Relaxed point defects in LuHfCu4 (P4/mmm)

Each is one defect in a periodic cell, named by the atoms that it adds and removes. Nearby atoms may have rearranged, and its site needn't be the most stable one. Unless it was free, the lattice is the bulk crystal's, which may come from another functional.

One interstitial H atom (Cu16HHf4Lu4, net moment 1 μB), relaxed in r2SCAN with the lattice free:
25
Lattice="6.6178 0 0 6.6178 6.6178 0 -16.5446 -16.5446 8.5509" pbc="T T T"
H 1.656 1.632 0.001
Lu 3.324 3.3 0.001
Lu 6.606 3.3 0.001
Lu 6.606 6.581 0.001
Lu 9.942 6.581 0.001
Cu -1.653 -1.677 1.582
Cu 1.656 -1.677 1.596
Cu 4.965 1.632 1.596
Cu 1.656 1.632 1.731
Cu -3.31 -3.334 2.814
Cu 0.004 -3.334 2.814
Cu 0.004 -0.02 2.814
Cu 3.308 -0.02 2.814
Hf -1.653 -1.677 4.237
Hf -4.962 -4.986 4.316
Hf -1.653 -4.986 4.277
Hf 1.656 -1.677 4.277
Cu -9.923 -9.947 5.739
Cu -6.619 -9.947 5.739
Cu -6.619 -6.643 5.739
Cu -3.305 -6.643 5.739
Cu -8.271 -8.295 6.822
Cu -11.58 -11.604 6.971
Cu -8.271 -11.604 6.957
Cu -4.962 -8.295 6.957
